Relaxed surfaces of Pd6AuTc (C2/m)

Miller indices refer to the conventional cell with roughly a = 8.8 Å, b = 3.9 Å, c = 7.7 Å, beta = 116.1°. A slab's termination, or an adsorbate's site, needn't be the most stable one. Unless it was free, the lattice is the bulk crystal's, which may come from another functional.

A (31-2) slab (4 Au, 24 Pd and 4 Tc atoms), relaxed in RPBE:
32
Lattice="7.4234 0 0 1.0458 7.4102 0 0 0 21.4949" pbc="T T F"
Pd 3.095 4.84 7.232
Au 5.281 6.783 7.209
Pd 1.595 0.395 7.3
Pd 6.431 1.344 7.323
Pd 3.722 2.173 7.348
Pd 5.87 3.973 7.28
Pd 7.957 5.809 7.264
Tc 1.08 3.101 7.547
Tc 5.349 2.492 9.545
Pd 0.571 1.581 9.642
Pd 2.69 3.355 9.642
Pd 7.405 4.294 9.566
Pd 4.801 5.21 9.566
Au 2.154 6.163 9.587
Pd 6.914 7.174 9.557
Pd 3.253 0.675 9.671
Pd 4.274 3.692 11.824
Pd 0.122 0.073 11.929
Pd 4.837 1.012 11.853
Tc 2.178 1.874 11.95
Pd 6.956 2.785 11.853
Pd 1.659 4.602 11.938
Au 6.419 5.614 11.908
Pd 3.772 6.566 11.929
Tc 6.447 1.265 13.948
Pd 3.805 2.193 14.147
Pd 1.658 0.393 14.215
Pd 1.096 3.022 14.172
Pd 5.932 3.971 14.195
Pd 8.039 5.968 14.231
Au 3.292 4.993 14.286
Pd 5.478 6.936 14.263

A (31-2) slab with OH added as an adsorbate (4 Au, 1 H, 1 O, 24 Pd and 4 Tc atoms), relaxed in RPBE with the first 16 atoms held:
34
Lattice="7.4234 0 0 1.0458 7.4102 0 0 0 21.4949" pbc="T T F"
Pd 5.87 3.973 6.03
Pd 3.095 4.84 5.982
Pd 7.957 5.809 6.014
Au 5.281 6.783 5.959
Pd 1.595 0.395 6.05
Pd 6.431 1.344 6.073
Pd 3.722 2.173 6.098
Tc 1.08 3.101 6.297
Tc 5.349 2.492 8.295
Pd 7.405 4.294 8.316
Pd 4.801 5.21 8.316
Au 2.154 6.163 8.337
Pd 6.914 7.174 8.307
Pd 3.253 0.675 8.421
Pd 0.571 1.581 8.392
Pd 2.69 3.355 8.392
Pd 4.854 1.006 10.625
Pd 6.94 2.769 10.634
Pd 4.271 3.687 10.566
Au 6.415 5.607 10.626
Pd 0.093 0.093 10.702
Tc 2.181 1.874 10.678
Pd 1.652 4.611 10.666
Pd 3.758 6.564 10.657
Tc 6.444 1.28 12.837
Pd 1.66 0.4 12.935
Pd 3.784 2.197 12.876
Pd 1.121 3.057 12.886
Pd 5.915 4.023 12.92
Pd 8.017 5.954 12.947
Au 3.266 4.997 13.027
Pd 5.411 6.89 12.957
O 6.376 1.343 14.748
H 5.581 0.923 15.131
